Relaxed structures: Fm-3m ScSe(100) on Fd-3m Pd13Te3(100)

5 cells of ScSe(100) on 1 of Pd13Te3(100), with [031] along [011]; the film is strained by +4.5% and +4.5% in the plane and −1.3% along its normal. The learned potential PET-MAD placed the film on the substrate, for up to three pairs of terminations. DFT then relaxed up to 6 Å on each side of the interface, with the rest of the substrate held and the rest of the film rigid, and the same atoms of each slab alone.

The interface (52 Pd, 25 Sc, 25 Se and 12 Te atoms), relaxed in r2SCAN+rVV10:
114
Lattice="9.0118 0 0 0 9.0118 0 0 0 38.4" pbc="T T F"
Pd 4.503 2.647 6.939
Pd 4.51 6.361 6.941
Te 2.148 0.003 6.968
Te 6.858 0.021 6.963
Pd 9.004 2.273 7.106
Pd 2.358 4.508 7.137
Pd 6.649 4.506 7.139
Pd 0.021 6.709 7.107
Te 9.008 4.493 8.289
Pd 4.508 0.005 8.428
Pd 6.66 6.912 8.542
Pd 9.009 9.001 8.509
Pd 2.358 2.109 8.554
Pd 6.644 2.113 8.563
Pd 2.37 6.904 8.555
Pd 4.504 4.505 8.858
Pd 1.96 4.505 9.979
Pd 7.048 4.512 9.981
Te 4.502 2.21 10.133
Pd 9.011 2.273 10.141
Pd 0.003 6.735 10.143
Te 4.513 6.804 10.126
Pd 2.093 9.01 10.283
Pd 6.917 9.011 10.284
Pd 4.504 0 11.587
Te 0 0 11.713
Pd 2.368 2.368 11.713
Pd 6.644 2.368 11.713
Pd 4.506 4.506 11.713
Pd 2.368 6.644 11.713
Pd 6.644 6.644 11.713
Pd 0 4.506 11.876
Pd 0 2.064 13.172
Pd 0 6.948 13.172
Pd 6.776 0.005 13.322
Te 6.732 4.429 13.305
Te 2.264 4.514 13.251
Pd 4.544 2.186 13.385
Pd 4.479 6.9 13.402
Pd 2.198 9.005 13.357
Te 4.479 0.083 14.724
Pd 9.001 4.447 14.795
Pd 6.78 6.538 14.815
Pd 2.262 2.51 14.896
Pd 4.494 4.481 14.904
Pd 2.167 6.554 14.926
Pd 6.885 2.372 14.961
Pd 8.981 0.07 15.078
Pd 2.449 0.147 16.268
Te 8.954 6.714 16.265
Pd 4.459 6.999 16.334
Pd 6.534 8.937 16.252
Te 0.174 2.266 16.577
Pd 4.653 2.112 16.744
Pd 2.071 4.402 16.971
Pd 7.206 3.88 17.337
Te 4.67 4.706 17.574
Pd 6.684 6.696 17.83
Pd 2.303 7.069 17.923
Pd 0.044 8.711 18.012
Pd 2.172 1.8 18.363
Pd 6.825 1.275 18.518
Pd 4.349 8.888 18.489
Pd 0.078 5.571 18.629
Sc 4.759 2.377 19.406
Sc 8.585 3.146 19.518
Sc 2.82 5.38 19.72
Sc 1.787 8.744 20.043
Sc 6.973 6.976 20.226
Se 8.079 0.554 20.591
Se 2.303 2.801 20.67
Se 4.297 7.576 20.685
Se 6.324 4.264 20.768
Se 0.623 6.306 20.903
Sc 7.93 0.712 23.292
Se 5.227 1.543 23.28
Sc 2.547 2.481 23.338
Sc 6.137 4.211 23.344
Se 3.454 5.16 23.343
Se 7.029 6.987 23.323
Sc 4.331 7.89 23.315
Se 1.645 8.798 23.274
Se 8.851 3.344 23.354
Sc 0.761 5.944 23.438
Se 7.941 0.667 26.045
Sc 5.237 1.568 26.045
Se 2.534 2.469 26.045
Sc 8.842 3.37 26.045
Se 6.138 4.271 26.045
Sc 3.435 5.173 26.045
Se 0.731 6.074 26.045
Sc 7.039 6.975 26.045
Se 4.336 7.876 26.045
Sc 1.632 8.777 26.045
Se 5.24 1.563 28.675
Se 8.845 3.365 28.675
Se 3.438 5.168 28.675
Se 7.042 6.97 28.675
Se 1.635 8.772 28.675
Sc 7.949 0.663 28.779
Sc 2.542 2.466 28.779
Sc 6.147 4.268 28.779
Sc 0.74 6.071 28.779
Sc 4.344 7.873 28.779
Sc 5.245 1.563 31.222
Sc 8.849 3.365 31.222
Sc 3.442 5.168 31.222
Sc 7.047 6.97 31.222
Sc 1.64 8.772 31.222
Se 7.948 0.661 31.525
Se 2.541 2.464 31.525
Se 6.146 4.266 31.525
Se 0.739 6.068 31.525
Se 4.343 7.871 31.525

The strained slab of Fm-3m ScSe(100) alone (25 Sc and 25 Se atoms), relaxed in r2SCAN+rVV10:
50
Lattice="9.0118 0 0 0 9.0118 0 0 0 24" pbc="T T F"
Se 7.956 0.668 6.433
Se 2.549 2.471 6.434
Se 6.153 4.273 6.432
Se 0.746 6.076 6.434
Se 4.35 7.878 6.433
Sc 5.254 1.569 6.801
Sc 8.856 3.373 6.801
Sc 3.452 5.175 6.801
Sc 7.053 6.976 6.801
Sc 1.645 8.779 6.801
Sc 7.953 0.671 9.195
Sc 2.547 2.475 9.196
Sc 6.153 4.278 9.195
Sc 0.744 6.078 9.196
Sc 4.352 7.876 9.196
Se 5.25 1.573 9.364
Se 8.855 3.375 9.364
Se 3.448 5.177 9.364
Se 7.054 6.98 9.364
Se 1.646 8.782 9.364
Se 7.952 0.677 12.007
Sc 5.248 1.578 12.007
Se 2.545 2.479 12.007
Sc 8.853 3.381 12.007
Se 6.15 4.282 12.007
Sc 3.446 5.183 12.007
Se 0.742 6.084 12.007
Sc 7.051 6.985 12.007
Se 4.347 7.886 12.007
Sc 1.644 8.788 12.007
Se 5.251 1.573 14.637
Se 8.856 3.376 14.637
Se 3.449 5.178 14.637
Se 7.054 6.98 14.637
Se 1.646 8.783 14.637
Sc 7.96 0.674 14.741
Sc 2.553 2.476 14.741
Sc 6.158 4.279 14.741
Sc 0.751 6.081 14.741
Sc 4.356 7.883 14.741
Sc 5.256 1.573 17.185
Sc 8.861 3.376 17.185
Sc 3.454 5.178 17.185
Sc 7.058 6.98 17.185
Sc 1.651 8.783 17.185
Se 7.959 0.672 17.487
Se 2.552 2.474 17.487
Se 6.157 4.276 17.487
Se 0.75 6.079 17.487
Se 4.355 7.881 17.487

The interface (52 Pd, 25 Sc, 25 Se and 12 Te atoms), relaxed in r2SCAN+rVV10:
114
Lattice="9.0118 0 0 0 9.0118 0 0 0 38.4" pbc="T T F"
Te 7.205 0.002 6.624
Pd 0.055 2.266 6.66
Pd 1.913 4.499 6.656
Pd 0.05 6.72 6.681
Te 8.569 4.487 7.784
Pd 6.613 2.217 8.015
Pd 6.614 6.798 8.02
Pd 0.403 9.008 7.979
Pd 4.691 0.002 8.093
Pd 2.388 2.131 8.084
Pd 2.391 6.879 8.08
Pd 4.182 4.505 8.283
Pd 1.65 4.508 9.357
Te 4.508 2.236 9.541
Pd 6.749 4.507 9.541
Te 4.507 6.776 9.539
Pd 9.003 2.232 9.621
Pd 9.004 6.779 9.623
Pd 7.062 0.002 9.671
Pd 2.289 9.009 9.806
Pd 4.639 0.002 11.069
Pd 6.632 2.332 11.2
Pd 2.369 2.431 11.156
Pd 4.499 4.508 11.233
Pd 2.369 6.581 11.158
Pd 6.629 6.681 11.198
Te 0.096 9.01 11.156
Pd 8.936 4.506 11.374
Pd 0 2.064 12.634
Pd 0 6.948 12.634
Pd 2.253 0 12.767
Pd 6.759 0 12.767
Te 2.253 4.506 12.767
Te 6.759 4.506 12.767
Pd 4.506 2.064 12.901
Pd 4.506 6.948 12.901
Pd 4.505 4.503 14.247
Pd 6.895 2.368 14.298
Pd 8.972 4.506 14.315
Te 4.63 0.033 14.354
Pd 9.004 0.004 14.397
Pd 2.268 2.494 14.418
Pd 6.76 6.575 14.377
Pd 2.225 6.459 14.491
Pd 2.352 0.022 15.662
Te 8.948 6.825 15.791
Pd 6.744 0.051 15.912
Te 0.099 2.149 15.905
Pd 4.779 2.091 16.089
Pd 6.741 4.357 16.146
Pd 4.488 7.092 16.063
Pd 1.665 4.295 16.596
Te 4.219 4.62 16.86
Pd 6.859 6.719 17.437
Pd 7.281 2.244 17.797
Pd 1.637 6.855 17.771
Te 3.03 0.121 18.171
Pd 8.51 8.73 18.245
Pd 8.662 4.762 18.436
Pd 5.681 0.128 18.491
Pd 1.054 2.219 18.486
Pd 3.938 2.578 18.708
Pd 4.268 6.631 18.766
Pd 5.973 4.415 18.926
Sc 2.24 4.711 19.332
Sc 6.835 6.766 19.891
Sc 7.904 2.72 20.232
Sc 1.028 8.242 20.225
Sc 4.376 0.739 20.78
Se 1.621 1.817 21.039
Se 5.253 3.35 21.036
Se 0.071 5.552 20.972
Se 7.188 0.141 21.096
Se 3.47 7.15 21.111
Se 4.396 0.877 23.642
Sc 1.654 1.855 23.648
Se 7.997 2.727 23.636
Sc 5.292 3.627 23.611
Sc 8.937 5.417 23.637
Se 6.235 6.299 23.626
Se 2.601 4.492 23.677
Sc 3.53 7.138 23.676
Se 0.822 8.123 23.651
Sc 7.139 8.981 23.701
Se 7.118 0 26.369
Sc 4.414 0.901 26.369
Se 1.711 1.802 26.369
Sc 8.019 2.703 26.369
Se 5.315 3.605 26.369
Sc 2.612 4.506 26.369
Se 8.92 5.407 26.369
Sc 6.216 6.308 26.369
Se 3.513 7.209 26.369
Sc 0.809 8.111 26.369
Se 4.417 0.896 28.999
Se 8.022 2.699 28.999
Se 2.615 4.501 28.999
Se 6.219 6.303 28.999
Se 0.812 8.106 28.999
Sc 1.719 1.799 29.103
Sc 5.324 3.602 29.103
Sc 8.928 5.404 29.103
Sc 3.522 7.206 29.103
Sc 7.126 9.009 29.103
Sc 4.422 0.896 31.547
Sc 8.027 2.699 31.547
Sc 2.619 4.501 31.547
Sc 6.224 6.303 31.547
Sc 0.817 8.106 31.547
Se 1.718 1.797 31.849
Se 5.323 3.599 31.849
Se 8.928 5.402 31.849
Se 3.52 7.204 31.849
Se 7.125 9.006 31.849

The interface (52 Pd, 25 Sc, 25 Se and 12 Te atoms), relaxed in r2SCAN+rVV10:
114
Lattice="9.0118 0 0 0 9.0118 0 0 0 38.4" pbc="T T F"
Te 6.813 0.006 6.561
Pd 4.476 6.573 6.688
Pd 2.537 4.554 6.796
Pd 0.064 2.991 7.201
Te 0.123 5.572 7.356
Pd 0.062 0.182 7.891
Pd 6.813 6.839 8.017
Pd 2.214 7.044 8.044
Pd 2.41 2.116 8.138
Pd 6.667 2.115 8.085
Pd 4.547 8.989 8.111
Pd 4.861 4.412 8.297
Pd 7.494 4.458 9.178
Pd 1.622 4.483 9.327
Te 4.452 6.706 9.498
Te 4.508 2.192 9.59
Pd 0.008 6.855 9.716
Pd 2.111 0.034 9.79
Pd 0.035 2.181 9.761
Pd 6.955 8.99 9.787
Pd 6.649 2.452 11.132
Pd 6.612 6.542 11.1
Pd 4.525 8.968 11.07
Te 0.003 0.004 11.237
Pd 2.389 2.443 11.172
Pd 4.491 4.496 11.235
Pd 2.374 6.585 11.153
Pd 9.002 4.512 11.429
Pd 0 2.064 12.645
Pd 0 6.948 12.645
Pd 2.253 0 12.779
Pd 6.759 0 12.779
Te 2.253 4.506 12.779
Te 6.759 4.506 12.779
Pd 4.506 2.064 12.913
Pd 4.506 6.948 12.913
Pd 4.522 4.511 14.206
Pd 0.013 4.49 14.333
Te 4.585 0.04 14.362
Pd 2.149 2.41 14.367
Pd 6.846 2.477 14.434
Pd 6.759 6.516 14.427
Pd 2.11 6.593 14.385
Pd 0.074 8.962 14.443
Pd 2.44 0.03 15.829
Pd 6.737 0.007 15.779
Te 0.001 2.115 15.9
Te 8.88 6.767 15.875
Pd 4.4 6.921 15.91
Pd 4.455 2.163 15.967
Pd 2.651 4.449 16.145
Pd 6.151 4.357 16.404
Pd 0.004 4.4 17.205
Pd 1.911 6.64 17.6
Pd 6.639 6.883 17.598
Pd 7.115 2.012 17.732
Pd 8.866 8.808 17.672
Pd 5.01 0.132 17.794
Pd 2.034 2.441 17.784
Te 4.278 5.354 18.009
Te 2.516 0.016 18.472
Pd 4.631 2.763 18.671
Pd 6.902 4.332 19.184
Pd 8.797 6.295 19.185
Sc 0.142 2.995 19.43
Sc 6.906 8.759 19.493
Sc 3.157 1.609 20.73
Sc 1.482 7.228 20.703
Sc 4.813 5.122 20.837
Se 5.747 2.495 21.011
Se 2.127 4.335 21.025
Se 0.356 0.763 21.095
Se 7.242 6.397 21.076
Se 4.072 7.877 21.166
Se 2.994 1.646 23.638
Sc 5.726 2.545 23.643
Se 1.186 7.064 23.611
Sc 0.203 0.813 23.703
Se 8.377 3.483 23.666
Sc 2.03 4.314 23.661
Se 4.767 5.224 23.672
Sc 7.494 6.157 23.661
Sc 3.934 7.98 23.722
Se 6.596 8.875 23.714
Se 0.287 0.754 26.39
Sc 2.991 1.655 26.39
Se 5.695 2.557 26.39
Sc 8.398 3.458 26.39
Se 2.09 4.359 26.39
Sc 4.793 5.26 26.39
Se 7.497 6.161 26.39
Sc 1.189 7.063 26.39
Se 3.892 7.964 26.39
Sc 6.596 8.865 26.39
Se 2.994 1.66 29.02
Se 8.401 3.463 29.02
Se 4.796 5.265 29.02
Se 1.192 7.068 29.02
Se 6.599 8.87 29.02
Sc 0.296 0.757 29.124
Sc 5.703 2.56 29.124
Sc 2.098 4.362 29.124
Sc 7.505 6.165 29.124
Sc 3.901 7.967 29.124
Sc 2.999 1.66 31.567
Sc 8.406 3.463 31.567
Sc 4.801 5.265 31.567
Sc 1.196 7.067 31.567
Sc 6.603 8.87 31.567
Se 0.295 0.76 31.869
Se 5.702 2.562 31.869
Se 2.097 4.364 31.869
Se 7.504 6.167 31.869
Se 3.9 7.969 31.869
